Relaxed structures from a DFT study of the Si-terminated fluorite CoSi2(111) / 11.4 F atoms per nm² / Si-terminated fluorite CoSi2(111) junction

They can include metastable forms and reference structures, such as a clean host or a free molecule. Learned potentials proposed many of the starting structures, and made any amorphous part.

The stack (Co41F7Si82), relaxed in r2SCAN under constraints:
130
Lattice="6.5102 0 0 -3.2551 9.3966 0 0 0 42" pbc="T T F"
Si 2.17 0 6.5
Si 5.425 1.879 6.5
Si 2.17 3.759 6.5
Si -1.085 5.638 6.5
Si 2.17 7.517 6.5
Co 0 0 7.267
Co 3.255 1.879 7.267
Co 0 3.759 7.267
Co 3.255 5.638 7.267
Co 0 7.517 7.267
Si 4.34 0 8.034
Si 1.085 1.879 8.034
Si 4.34 3.759 8.034
Si 1.085 5.638 8.034
Si -2.17 7.517 8.034
Si 0 0 9.569
Si 3.255 1.879 9.569
Si 0 3.759 9.569
Si 3.255 5.638 9.569
Si 0 7.517 9.569
Co 4.34 0 10.336
Co 1.085 1.879 10.336
Co 4.34 3.759 10.336
Co 1.085 5.638 10.336
Co -2.17 7.517 10.336
Si 2.17 0 11.103
Si 5.425 1.879 11.103
Si 2.17 3.759 11.103
Si -1.085 5.638 11.103
Si 2.17 7.517 11.103
Si 4.334 0.001 12.648
Si 1.078 1.885 12.649
Si 1.084 5.639 12.636
Si -2.173 7.521 12.649
Si 4.336 3.76 12.65
Co 2.161 0.009 13.396
Co 5.415 1.878 13.397
Co 2.169 3.762 13.408
Co -1.087 5.64 13.402
Co 2.169 7.519 13.405
Si -0.002 3.761 14.128
Si 3.248 5.641 14.129
Si -0.004 7.519 14.118
Si 6.505 0.002 14.15
Si 3.251 1.882 14.156
Si 2.154 0.019 15.692
Si 5.406 1.864 15.693
Si 2.157 3.758 15.727
Si -1.075 5.631 15.718
Si 2.154 7.513 15.721
Co 6.497 0.001 16.438
Co 3.244 1.876 16.449
Co -0.015 3.739 16.391
Co 3.252 5.638 16.392
Co -0.018 7.532 16.375
Si -2.175 7.52 17.028
Si 1.07 1.877 17.084
Si 4.337 3.759 17.057
Si 1.063 5.64 17.146
Si 1.07 9.392 17.078
F 1.039 5.638 18.745
F -1.93 7.481 19.743
F 0.968 0.392 20.603
F 0.013 8.765 20.622
Si -1.51 8.447 20.973
F 4.466 4.974 21.133
F 2.327 6.254 21.167
Si 3.66 6.033 22.002
F 2.222 3.616 22.082
Co -1.88 7.712 23.027
Si 2.479 0.205 23.701
Si 2.411 3.888 23.664
Si -0.71 5.832 23.736
Si 2.43 7.781 23.766
Si 5.694 2.064 23.882
Co 3.523 5.797 24.287
Co 0.306 0.182 24.473
Co 3.528 2.023 24.495
Co 0.242 3.966 24.508
Co 0.306 7.707 24.459
Si 4.637 0.183 25.24
Si 1.363 2.092 25.192
Si 4.567 3.95 25.178
Si 1.4 5.817 25.189
Si -1.887 7.654 25.312
Si 3.53 5.824 26.704
Si 0.278 0.203 26.754
Si 3.533 2.08 26.768
Si 0.285 3.96 26.767
Si 0.298 7.71 26.751
Co 4.621 0.198 27.524
Co 1.366 2.078 27.512
Co 4.615 3.973 27.495
Co 1.382 5.834 27.497
Co -1.889 7.71 27.519
Si 2.45 0.194 28.276
Si 5.7 2.089 28.259
Si 2.45 3.956 28.269
Si -0.792 5.835 28.275
Si 2.453 7.711 28.276
Si 4.62 0.198 29.81
Si 1.365 2.077 29.81
Si 4.62 3.956 29.81
Si 1.365 5.836 29.81
Si -1.891 7.715 29.81
Co 2.45 0.198 30.577
Co 5.705 2.077 30.577
Co 2.45 3.956 30.577
Co -0.806 5.836 30.577
Co 2.45 7.715 30.577
Si 0.28 0.198 31.344
Si 3.535 2.077 31.344
Si 0.28 3.956 31.344
Si 3.535 5.836 31.344
Si 0.279 7.715 31.344
Si 2.45 0.198 32.879
Si 5.705 2.077 32.879
Si 2.45 3.956 32.879
Si -0.806 5.836 32.879
Si 2.45 7.715 32.879
Co 0.28 0.198 33.646
Co 3.535 2.077 33.646
Co 0.28 3.956 33.646
Co 3.535 5.836 33.646
Co 0.279 7.715 33.646
Si 4.62 0.198 34.413
Si 1.365 2.077 34.413
Si 4.62 3.956 34.413
Si 1.365 5.836 34.413
Si -1.891 7.715 34.413

The stack (Co41F7Si82), relaxed in r2SCAN under constraints:
130
Lattice="6.5102 0 0 -3.2551 9.3966 0 0 0 42" pbc="T T F"
Si 2.17 0 6.5
Si 5.425 1.879 6.5
Si 2.17 3.759 6.5
Si -1.085 5.638 6.5
Si 2.17 7.517 6.5
Co 0 0 7.267
Co 3.255 1.879 7.267
Co 0 3.759 7.267
Co 3.255 5.638 7.267
Co 0 7.517 7.267
Si 4.34 0 8.034
Si 1.085 1.879 8.034
Si 4.34 3.759 8.034
Si 1.085 5.638 8.034
Si -2.17 7.517 8.034
Si 0 0 9.569
Si 3.255 1.879 9.569
Si 0 3.759 9.569
Si 3.255 5.638 9.569
Si 0 7.517 9.569
Co 4.34 0 10.336
Co 1.085 1.879 10.336
Co 4.34 3.759 10.336
Co 1.085 5.638 10.336
Co -2.17 7.517 10.336
Si 2.17 0 11.103
Si 5.425 1.879 11.103
Si 2.17 3.759 11.103
Si -1.085 5.638 11.103
Si 2.17 7.517 11.103
Si 4.334 0.002 12.646
Si 1.081 1.886 12.632
Si 4.331 3.765 12.647
Si 1.081 5.642 12.632
Si -2.176 7.526 12.646
Co 2.164 0.01 13.408
Co 5.417 1.882 13.403
Co 2.169 3.765 13.425
Co -1.093 5.648 13.401
Co 2.164 7.518 13.405
Si 6.504 0.008 14.114
Si 3.245 1.885 14.122
Si -0.007 3.767 14.079
Si 3.246 5.647 14.128
Si -0.005 7.522 14.117
Si 2.141 0.023 15.717
Si 5.412 1.877 15.708
Si -1.098 5.668 15.704
Si 2.141 7.51 15.711
Si 2.145 3.774 15.759
Co -0.033 3.776 16.314
Co 6.484 0 16.38
Co 3.239 1.887 16.389
Co 3.241 5.655 16.4
Co -0.026 7.539 16.386
Si 4.326 0.003 17.015
Si 4.332 3.774 16.997
Si -2.188 7.535 17.026
Si 1.048 1.896 17.095
Si 1.053 5.653 17.121
F 0.983 2.005 18.691
F 1.019 5.596 18.721
F 3.416 1.294 19.908
F -1.647 8.916 19.955
Si 2.75 0.188 20.849
F 0.635 8.449 20.831
F 1.842 3.624 21.027
F -0.307 2.388 21.112
Si 1.081 2.522 21.884
Co 2.099 0.837 22.866
Si -0.056 8.313 23.544
Si -0.097 0.728 23.62
Si 3.294 2.68 23.573
Si -0.085 4.588 23.653
Si 3.18 6.435 23.681
Co 1.022 2.701 24.193
Co 4.292 0.797 24.315
Co 4.264 4.551 24.295
Co 0.999 6.467 24.284
Co -2.22 8.319 24.304
Si 5.385 2.679 25.066
Si 2.09 4.563 25.055
Si -1.164 6.44 25.075
Si 2.108 8.309 25.081
Si 2.109 0.841 25.164
Si 4.286 0.799 26.606
Si 1.016 2.684 26.58
Si 4.271 4.556 26.59
Si 1.013 6.437 26.589
Si -2.243 8.31 26.597
Co 2.098 0.799 27.38
Co 5.366 2.682 27.358
Co 2.097 4.552 27.355
Co -1.153 6.436 27.369
Co 2.102 8.311 27.371
Si -0.074 0.801 28.128
Si 3.193 2.683 28.126
Si -0.069 4.561 28.119
Si 3.183 6.429 28.112
Si -0.067 8.315 28.128
Si 2.096 0.811 29.663
Si 5.351 2.69 29.663
Si 2.096 4.569 29.663
Si -1.159 6.449 29.663
Si 2.096 8.328 29.663
Co -0.074 0.811 30.431
Co 3.181 2.69 30.431
Co -0.074 4.569 30.431
Co 3.181 6.449 30.431
Co -0.074 8.328 30.431
Si 4.266 0.811 31.198
Si 1.011 2.69 31.198
Si 4.266 4.569 31.198
Si 1.011 6.449 31.198
Si -2.244 8.328 31.198
Si -0.074 0.811 32.732
Si 3.181 2.69 32.732
Si -0.074 4.569 32.732
Si 3.181 6.449 32.732
Si -0.074 8.328 32.732
Co 4.266 0.811 33.499
Co 1.011 2.69 33.499
Co 4.266 4.569 33.499
Co 1.011 6.449 33.499
Co -2.244 8.328 33.499
Si 2.096 0.811 34.267
Si 5.351 2.69 34.267
Si 2.096 4.569 34.267
Si -1.159 6.449 34.267
Si 2.096 8.328 34.267

The stack (Co41F7Si82), relaxed in r2SCAN under constraints:
130
Lattice="6.5102 0 0 -3.2551 9.3966 0 0 0 42" pbc="T T F"
Si 2.17 0 6.5
Si 5.425 1.879 6.5
Si 2.17 3.759 6.5
Si -1.085 5.638 6.5
Si 2.17 7.517 6.5
Co 0 0 7.267
Co 3.255 1.879 7.267
Co 0 3.759 7.267
Co 3.255 5.638 7.267
Co 0 7.517 7.267
Si 4.34 0 8.034
Si 1.085 1.879 8.034
Si 4.34 3.759 8.034
Si 1.085 5.638 8.034
Si -2.17 7.517 8.034
Si 0 0 9.569
Si 3.255 1.879 9.569
Si 0 3.759 9.569
Si 3.255 5.638 9.569
Si 0 7.517 9.569
Co 4.34 0 10.336
Co 1.085 1.879 10.336
Co 4.34 3.759 10.336
Co 1.085 5.638 10.336
Co -2.17 7.517 10.336
Si 2.17 0 11.103
Si 5.425 1.879 11.103
Si 2.17 3.759 11.103
Si -1.085 5.638 11.103
Si 2.17 7.517 11.103
Si 1.083 1.883 12.648
Si 4.34 3.761 12.65
Si 1.086 5.64 12.638
Si 1.083 9.394 12.649
Si -2.17 7.518 12.65
Co 2.166 0.004 13.393
Co 5.421 1.877 13.397
Co 2.173 3.763 13.406
Co -1.083 5.641 13.404
Co 2.173 7.517 13.407
Si 0 0.001 14.145
Si 3.253 1.88 14.145
Si 0.001 3.762 14.118
Si 3.253 5.639 14.135
Si 0.003 7.518 14.133
Si 2.16 0.003 15.687
Si 5.412 1.862 15.697
Si 2.163 3.766 15.725
Si -1.067 5.643 15.72
Si 2.166 7.508 15.726
Co 3.245 1.873 16.429
Co -0.01 3.745 16.376
Co 3.264 5.637 16.401
Co -0.002 7.529 16.401
Co 3.25 9.396 16.429
Si 4.342 3.752 17.04
Si 4.331 0 17.071
Si 1.078 1.879 17.058
Si -2.163 7.523 17.06
Si 1.075 5.636 17.163
F 1.087 5.591 18.763
F 4.937 0.675 19.825
F 0.476 2.116 19.926
F 4.71 3.166 19.882
Si 5.525 1.968 20.57
F 2.968 7.419 20.819
F -1.393 8.699 20.819
F -1.362 6.196 20.902
Si -2.113 7.459 21.523
Co 5.427 1.916 22.746
Si 0.06 3.771 23.248
Si 0.019 0.042 23.288
Si 3.263 1.87 23.261
Si 3.26 5.593 23.466
Si 0.087 7.498 23.457
Co -2.144 7.524 23.794
Co 1.15 1.877 24.055
Co 4.377 3.757 24.061
Co 1.115 5.611 24.056
Co 1.124 9.385 24.063
Si 2.206 3.728 24.837
Si -1.059 5.633 24.802
Si 2.228 7.521 24.809
Si -1.056 9.39 24.789
Si 5.494 1.866 24.987
Si -2.123 7.512 26.274
Si 1.132 1.865 26.36
Si 4.366 3.763 26.358
Si 1.132 5.631 26.352
Si 1.118 9.378 26.354
Co 2.202 3.746 27.128
Co -1.049 5.648 27.099
Co 2.237 7.513 27.104
Co -1.055 9.367 27.097
Co 5.454 1.876 27.165
Si 3.276 1.857 27.889
Si 0.03 3.766 27.892
Si 3.297 5.627 27.872
Si 0.059 7.509 27.867
Si -3.212 9.39 27.894
Si 5.466 1.875 29.421
Si 2.211 3.754 29.421
Si -1.044 5.634 29.421
Si 2.211 7.513 29.421
Si -1.044 9.392 29.421
Co 3.296 1.875 30.188
Co 0.041 3.754 30.188
Co 3.296 5.634 30.188
Co 0.041 7.513 30.188
Co -3.214 9.392 30.188
Si 1.126 1.875 30.955
Si 4.381 3.754 30.955
Si 1.126 5.634 30.955
Si -2.129 7.513 30.955
Si 1.126 9.392 30.955
Si 3.296 1.875 32.489
Si 0.041 3.754 32.489
Si 3.296 5.634 32.489
Si 0.041 7.513 32.489
Si -3.214 9.392 32.489
Co 1.126 1.875 33.257
Co 4.381 3.754 33.257
Co 1.126 5.634 33.257
Co -2.129 7.513 33.257
Co 1.126 9.392 33.257
Si 5.466 1.875 34.024
Si 2.211 3.754 34.024
Si -1.044 5.634 34.024
Si 2.211 7.513 34.024
Si -1.044 9.392 34.024

The stack (Co41F7Si82), relaxed in r2SCAN under constraints:
130
Lattice="6.5102 0 0 -3.2551 9.3966 0 0 0 42" pbc="T T F"
Si 2.17 0 6.5
Si 5.425 1.879 6.5
Si 2.17 3.759 6.5
Si -1.085 5.638 6.5
Si 2.17 7.517 6.5
Co 0 0 7.267
Co 3.255 1.879 7.267
Co 0 3.759 7.267
Co 3.255 5.638 7.267
Co 0 7.517 7.267
Si 4.34 0 8.034
Si 1.085 1.879 8.034
Si 4.34 3.759 8.034
Si 1.085 5.638 8.034
Si -2.17 7.517 8.034
Si 0 0 9.569
Si 3.255 1.879 9.569
Si 0 3.759 9.569
Si 3.255 5.638 9.569
Si 0 7.517 9.569
Co 4.34 0 10.336
Co 1.085 1.879 10.336
Co 4.34 3.759 10.336
Co 1.085 5.638 10.336
Co -2.17 7.517 10.336
Si 2.17 0 11.103
Si 5.425 1.879 11.103
Si 2.17 3.759 11.103
Si -1.085 5.638 11.103
Si 2.17 7.517 11.103
Si 1.079 1.877 12.646
Si 4.331 3.759 12.645
Si 1.08 5.64 12.647
Si -2.176 7.516 12.635
Si 1.08 9.395 12.634
Co 5.419 1.882 13.404
Co 2.157 3.759 13.397
Co -1.091 5.635 13.408
Co 2.168 7.518 13.421
Co -1.087 9.394 13.419
Si 6.503 0.001 14.098
Si 3.252 1.878 14.114
Si -0.006 3.757 14.141
Si 3.253 5.638 14.123
Si -0.007 7.516 14.1
Si 5.41 1.88 15.71
Si 2.153 3.753 15.687
Si -1.101 5.62 15.717
Si 2.186 7.514 15.754
Si -1.068 9.379 15.751
Co 0.006 0.009 16.341
Co 0.005 7.491 16.343
Co 3.247 1.885 16.377
Co -0.011 3.749 16.434
Co 3.247 5.615 16.392
Si 1.085 1.877 17.008
Si 1.087 5.623 17.031
Si 4.341 -0.001 17.103
Si 4.325 3.75 17.05
Si -2.17 7.505 17.107
F -2.147 7.554 18.707
F 1.095 9.346 18.703
F 1.791 2.611 19.776
F 3.841 3.764 20.596
F 1.619 4.952 20.6
Si 2.305 3.561 20.976
F 1.726 0.074 21.226
F -0.413 1.318 21.247
Si 0.943 1.173 22.069
Co 1.93 2.878 23.048
Si 3.043 4.795 23.712
Si 3.14 1.036 23.753
Si -0.254 2.985 23.805
Si 3.011 8.521 23.833
Si -0.226 6.671 23.868
Co 0.862 1.01 24.374
Co 4.133 2.916 24.498
Co 0.877 4.79 24.5
Co 4.098 6.643 24.455
Co 0.853 8.561 24.482
Si -1.322 8.547 25.235
Si 5.229 1.036 25.253
Si 1.95 2.875 25.348
Si -1.307 4.802 25.267
Si 1.938 6.671 25.258
Si 0.864 1.032 26.763
Si 4.132 2.917 26.79
Si 0.857 4.803 26.787
Si 4.116 6.678 26.767
Si 0.865 8.558 26.776
Co 5.216 1.035 27.544
Co -1.31 8.561 27.538
Co 1.946 2.916 27.565
Co -1.309 4.803 27.557
Co 1.951 6.678 27.554
Si 3.043 1.034 28.314
Si -0.225 2.919 28.315
Si 3.034 4.799 28.316
Si -0.224 6.685 28.299
Si 3.035 8.553 28.305
Si 5.204 1.04 29.851
Si 1.949 2.92 29.851
Si -1.306 4.799 29.851
Si 1.949 6.678 29.851
Si -1.306 8.558 29.851
Co 3.034 1.04 30.618
Co -0.221 2.92 30.618
Co 3.034 4.799 30.618
Co -0.221 6.678 30.618
Co 3.034 8.558 30.618
Si 0.864 1.04 31.386
Si 4.119 2.92 31.386
Si 0.864 4.799 31.386
Si 4.119 6.678 31.386
Si 0.864 8.558 31.386
Si 3.034 1.04 32.92
Si -0.221 2.92 32.92
Si 3.034 4.799 32.92
Si -0.221 6.678 32.92
Si 3.034 8.558 32.92
Co 0.864 1.04 33.687
Co 4.119 2.92 33.687
Co 0.864 4.799 33.687
Co 4.119 6.678 33.687
Co 0.864 8.558 33.687
Si 5.204 1.04 34.455
Si 1.949 2.92 34.455
Si -1.306 4.799 34.455
Si 1.949 6.678 34.455
Si -1.306 8.558 34.455

The stack (Co41F7Si82), relaxed in r2SCAN under constraints:
130
Lattice="6.5102 0 0 -3.2551 9.3966 0 0 0 42" pbc="T T F"
Si 2.17 0 6.5
Si 5.425 1.879 6.5
Si 2.17 3.759 6.5
Si -1.085 5.638 6.5
Si 2.17 7.517 6.5
Co 0 0 7.267
Co 3.255 1.879 7.267
Co 0 3.759 7.267
Co 3.255 5.638 7.267
Co 0 7.517 7.267
Si 4.34 0 8.034
Si 1.085 1.879 8.034
Si 4.34 3.759 8.034
Si 1.085 5.638 8.034
Si -2.17 7.517 8.034
Si 0 0 9.569
Si 3.255 1.879 9.569
Si 0 3.759 9.569
Si 3.255 5.638 9.569
Si 0 7.517 9.569
Co 4.34 0 10.336
Co 1.085 1.879 10.336
Co 4.34 3.759 10.336
Co 1.085 5.638 10.336
Co -2.17 7.517 10.336
Si 2.17 0 11.103
Si 5.425 1.879 11.103
Si 2.17 3.759 11.103
Si -1.085 5.638 11.103
Si 2.17 7.517 11.103
Si 4.335 0 12.633
Si 1.08 1.878 12.646
Si 4.332 3.761 12.645
Si 1.08 5.641 12.647
Si -2.175 7.517 12.635
Co 5.419 1.884 13.404
Co 2.157 3.76 13.396
Co -1.09 5.635 13.408
Co 2.168 7.519 13.42
Co -1.087 9.395 13.421
Si 6.503 0.002 14.094
Si 3.253 1.88 14.113
Si -0.004 3.758 14.144
Si 3.253 5.639 14.122
Si -0.006 7.517 14.101
Si 5.413 1.884 15.71
Si 2.155 3.755 15.684
Si -1.096 5.621 15.716
Si 2.187 7.514 15.751
Si -1.065 9.382 15.756
Co 0.007 0.011 16.335
Co 0.007 7.492 16.345
Co 3.25 1.888 16.377
Co -0.006 3.751 16.441
Co 3.25 5.616 16.39
Si 1.086 1.878 17.011
Si 1.091 5.625 17.032
Si 4.345 0.002 17.102
Si 4.329 3.752 17.051
Si -2.17 7.508 17.102
F -2.161 7.557 18.701
F 1.113 9.341 18.701
F 2.074 1.736 19.796
F 4.165 2.87 20.551
F 1.957 4.073 20.646
Si 2.643 2.671 20.983
F -0.008 0.385 21.273
F -1.103 8.562 21.257
Si 1.354 0.261 22.087
Co 2.331 1.976 23.062
Si 3.449 3.893 23.724
Si 3.547 0.135 23.768
Si 0.152 2.082 23.821
Si 0.18 5.77 23.884
Si 3.417 7.62 23.851
Co 1.27 0.108 24.393
Co 4.539 2.015 24.511
Co 1.283 3.888 24.515
Co 4.504 5.741 24.47
Co 1.259 7.661 24.499
Si 5.635 0.136 25.268
Si -0.901 3.901 25.281
Si 2.344 5.769 25.273
Si -0.915 7.645 25.251
Si 2.355 1.975 25.363
Si 1.27 0.131 26.779
Si 4.538 2.016 26.803
Si 1.263 3.903 26.802
Si -1.988 5.777 26.782
Si 1.272 7.657 26.792
Co 5.621 0.135 27.559
Co 2.353 2.016 27.58
Co -0.903 3.902 27.572
Co 2.357 5.777 27.569
Co -0.903 7.659 27.554
Si 3.449 0.133 28.329
Si 0.181 2.019 28.33
Si 3.441 3.899 28.33
Si 0.183 5.783 28.313
Si 3.441 7.653 28.32
Si 5.61 0.142 29.866
Si 2.355 2.021 29.866
Si -0.9 3.9 29.866
Si 2.355 5.779 29.866
Si -0.9 7.659 29.866
Co 3.44 0.142 30.633
Co 0.185 2.021 30.633
Co 3.44 3.9 30.633
Co 0.185 5.779 30.633
Co 3.44 7.659 30.633
Si 1.27 0.142 31.4
Si 4.525 2.021 31.4
Si 1.27 3.9 31.4
Si -1.985 5.779 31.4
Si 1.27 7.659 31.4
Si 3.44 0.142 32.935
Si 0.185 2.021 32.935
Si 3.44 3.9 32.935
Si 0.185 5.779 32.935
Si 3.44 7.659 32.935
Co 1.27 0.142 33.702
Co 4.525 2.021 33.702
Co 1.27 3.9 33.702
Co -1.985 5.779 33.702
Co 1.27 7.659 33.702
Si 5.61 0.142 34.469
Si 2.355 2.021 34.469
Si -0.9 3.9 34.469
Si 2.355 5.779 34.469
Si -0.9 7.659 34.469

One of the parted halves (Co21F5Si42), relaxed in r2SCAN with the first 30 atoms held:
68
Lattice="6.5102 0 0 -3.2551 9.3966 0 0 0 42" pbc="T T F"
Si 5.204 1.04 29.851
Si 1.949 2.92 29.851
Si -1.306 4.799 29.851
Si 1.949 6.678 29.851
Si -1.306 8.558 29.851
Co 3.034 1.04 30.618
Co -0.221 2.92 30.618
Co 3.034 4.799 30.618
Co -0.221 6.678 30.618
Co 3.034 8.558 30.618
Si 0.864 1.04 31.386
Si 4.119 2.92 31.386
Si 0.864 4.799 31.386
Si 4.119 6.678 31.386
Si 0.864 8.558 31.386
Si 3.034 1.04 32.92
Si -0.221 2.92 32.92
Si 3.034 4.799 32.92
Si -0.221 6.678 32.92
Si 3.034 8.558 32.92
Co 0.864 1.04 33.687
Co 4.119 2.92 33.687
Co 0.864 4.799 33.687
Co 4.119 6.678 33.687
Co 0.864 8.558 33.687
Si 5.204 1.04 34.455
Si 1.949 2.92 34.455
Si -1.306 4.799 34.455
Si 1.949 6.678 34.455
Si -1.306 8.558 34.455
F 1.795 2.626 19.805
F 3.875 3.743 20.679
F 1.667 4.981 20.674
Si 2.325 3.568 20.977
F 1.73 0.077 21.231
F -0.419 1.32 21.262
Si 0.954 1.194 22.049
Co 1.928 2.877 23.065
Si 3.042 4.792 23.708
Si 3.137 1.031 23.754
Si -0.255 2.979 23.805
Si 3.011 8.518 23.835
Si -0.228 6.667 23.868
Co 0.862 1.006 24.378
Co 4.133 2.911 24.499
Co 0.876 4.786 24.5
Co 4.097 6.638 24.457
Co 0.851 8.557 24.484
Si -1.324 8.543 25.236
Si 5.228 1.032 25.253
Si -1.308 4.798 25.267
Si 1.937 6.667 25.257
Si 1.949 2.869 25.356
Si 0.862 1.028 26.765
Si 4.131 2.914 26.791
Si 0.856 4.801 26.787
Si 4.115 6.675 26.768
Si 0.865 8.555 26.777
Co 5.214 1.033 27.545
Co -1.31 8.558 27.539
Co 1.945 2.914 27.568
Co -1.309 4.8 27.557
Co 1.95 6.675 27.555
Si 3.042 1.032 28.315
Si -0.226 2.916 28.317
Si 3.034 4.797 28.317
Si -0.224 6.682 28.299
Si 3.034 8.55 28.305

One of the parted halves (Co20FSi40), relaxed in r2SCAN with the first 30 atoms held:
61
Lattice="6.5102 0 0 -3.2551 9.3966 0 0 0 42" pbc="T T F"
Si 2.17 0 6.5
Si 5.425 1.879 6.5
Si 2.17 3.759 6.5
Si -1.085 5.638 6.5
Si 2.17 7.517 6.5
Co 0 0 7.267
Co 3.255 1.879 7.267
Co 0 3.759 7.267
Co 3.255 5.638 7.267
Co 0 7.517 7.267
Si 4.34 0 8.034
Si 1.085 1.879 8.034
Si 4.34 3.759 8.034
Si 1.085 5.638 8.034
Si -2.17 7.517 8.034
Si 0 0 9.569
Si 3.255 1.879 9.569
Si 0 3.759 9.569
Si 3.255 5.638 9.569
Si 0 7.517 9.569
Co 4.34 0 10.336
Co 1.085 1.879 10.336
Co 4.34 3.759 10.336
Co 1.085 5.638 10.336
Co -2.17 7.517 10.336
Si 2.17 0 11.103
Si 5.425 1.879 11.103
Si 2.17 3.759 11.103
Si -1.085 5.638 11.103
Si 2.17 7.517 11.103
Si 1.088 1.883 12.638
Si 1.082 5.639 12.649
Si -2.173 7.524 12.649
Si 4.341 0.003 12.65
Si 4.341 3.763 12.65
Co 2.173 0.005 13.407
Co 5.428 1.884 13.401
Co 2.173 3.762 13.406
Co -1.09 5.646 13.395
Co 2.165 7.517 13.396
Si 0.002 0.005 14.132
Si 3.252 1.884 14.135
Si 0.002 3.762 14.132
Si 3.255 5.642 14.156
Si 0 7.521 14.156
Si 2.164 0.005 15.725
Si 5.442 1.882 15.714
Si 2.164 3.758 15.724
Si -1.095 5.653 15.69
Si 2.16 7.507 15.691
Co 3.26 1.882 16.399
Co -0.007 3.774 16.397
Co 3.251 5.646 16.445
Co -0.004 7.516 16.445
Co 3.248 9.387 16.396
Si 4.344 0.001 17.054
Si 4.344 3.765 17.053
Si 1.078 5.639 17.078
Si -2.177 7.524 17.079
Si 1.074 1.884 17.161
F 1.09 1.881 18.768

One of the parted halves (Co21F6Si42), relaxed in r2SCAN with the first 30 atoms held:
69
Lattice="6.5102 0 0 -3.2551 9.3966 0 0 0 42" pbc="T T F"
Si 5.204 1.04 29.851
Si 1.949 2.92 29.851
Si -1.306 4.799 29.851
Si 1.949 6.678 29.851
Si -1.306 8.558 29.851
Co 3.034 1.04 30.618
Co -0.221 2.92 30.618
Co 3.034 4.799 30.618
Co -0.221 6.678 30.618
Co 3.034 8.558 30.618
Si 0.864 1.04 31.386
Si 4.119 2.92 31.386
Si 0.864 4.799 31.386
Si 4.119 6.678 31.386
Si 0.864 8.558 31.386
Si 3.034 1.04 32.92
Si -0.221 2.92 32.92
Si 3.034 4.799 32.92
Si -0.221 6.678 32.92
Si 3.034 8.558 32.92
Co 0.864 1.04 33.687
Co 4.119 2.92 33.687
Co 0.864 4.799 33.687
Co 4.119 6.678 33.687
Co 0.864 8.558 33.687
Si 5.204 1.04 34.455
Si 1.949 2.92 34.455
Si -1.306 4.799 34.455
Si 1.949 6.678 34.455
Si -1.306 8.558 34.455
F 1.821 2.593 19.83
F 1.962 4.972 20.637
F 4.003 3.482 20.726
Si 2.438 3.503 20.984
F 1.754 0.074 21.258
F -0.404 1.312 21.258
Si 0.963 1.196 22.053
F -0.172 6.568 22.171
Co 1.93 2.886 23.077
Si 3.047 4.799 23.72
Si 3.133 1.029 23.771
Si -0.253 2.981 23.799
Si -0.234 6.675 23.761
Si 3.003 8.522 23.867
Co 0.861 1.012 24.381
Co 4.136 2.908 24.495
Co 0.891 4.764 24.522
Co 4.082 6.644 24.515
Co 0.85 8.571 24.537
Si -1.295 4.81 25.234
Si 1.907 6.668 25.238
Si -1.326 8.537 25.213
Si 5.234 1.042 25.261
Si 1.96 2.848 25.365
Si 0.861 1.029 26.766
Si 4.132 2.917 26.789
Si 0.852 4.804 26.792
Si 4.115 6.68 26.791
Si 0.865 8.557 26.804
Co -1.315 4.801 27.547
Co -1.31 8.563 27.536
Co 5.216 1.041 27.551
Co 1.944 2.918 27.568
Co 1.943 6.673 27.554
Si 3.041 1.038 28.318
Si -0.225 2.922 28.318
Si 3.032 4.797 28.316
Si -0.23 6.681 28.303
Si 3.033 8.551 28.303

One of the parted halves (Co20F4Si41), relaxed in r2SCAN with the first 30 atoms held:
65
Lattice="6.5102 0 0 -3.2551 9.3966 0 0 0 42" pbc="T T F"
Si 2.17 0 6.5
Si 5.425 1.879 6.5
Si 2.17 3.759 6.5
Si -1.085 5.638 6.5
Si 2.17 7.517 6.5
Co 0 0 7.267
Co 3.255 1.879 7.267
Co 0 3.759 7.267
Co 3.255 5.638 7.267
Co 0 7.517 7.267
Si 4.34 0 8.034
Si 1.085 1.879 8.034
Si 4.34 3.759 8.034
Si 1.085 5.638 8.034
Si -2.17 7.517 8.034
Si 0 0 9.569
Si 3.255 1.879 9.569
Si 0 3.759 9.569
Si 3.255 5.638 9.569
Si 0 7.517 9.569
Co 4.34 0 10.336
Co 1.085 1.879 10.336
Co 4.34 3.759 10.336
Co 1.085 5.638 10.336
Co -2.17 7.517 10.336
Si 2.17 0 11.103
Si 5.425 1.879 11.103
Si 2.17 3.759 11.103
Si -1.085 5.638 11.103
Si 2.17 7.517 11.103
Si 4.352 0.014 12.648
Si 1.079 1.878 12.645
Si 4.32 3.764 12.65
Si 1.082 5.64 12.646
Si -2.156 7.509 12.636
Co 5.425 1.903 13.408
Co 2.143 3.756 13.404
Co -1.078 5.624 13.418
Co 2.181 7.522 13.387
Co -1.074 9.395 13.395
Si 0.007 0.005 14.12
Si 3.252 5.64 14.129
Si 0.005 7.515 14.125
Si 3.25 1.885 14.15
Si -0.009 3.762 14.225
Si 5.417 1.907 15.702
Si 2.123 3.751 15.691
Si -1.089 5.629 15.736
Si 2.19 7.529 15.693
Si -1.09 9.376 15.705
Co 6.499 0.022 16.379
Co 3.244 1.888 16.433
Co 3.239 5.624 16.389
Co 0.004 7.51 16.385
Co -0.013 3.754 16.667
Si 1.1 1.838 17.062
Si 4.279 3.768 17.069
Si 1.107 5.681 17.057
Si 1.079 9.394 17.051
Si -2.186 7.522 17.18
F -2.207 7.576 18.776
Si -0.009 3.753 18.96
F -0.768 2.518 19.617
F 1.441 3.712 19.614
F -0.697 5.031 19.609
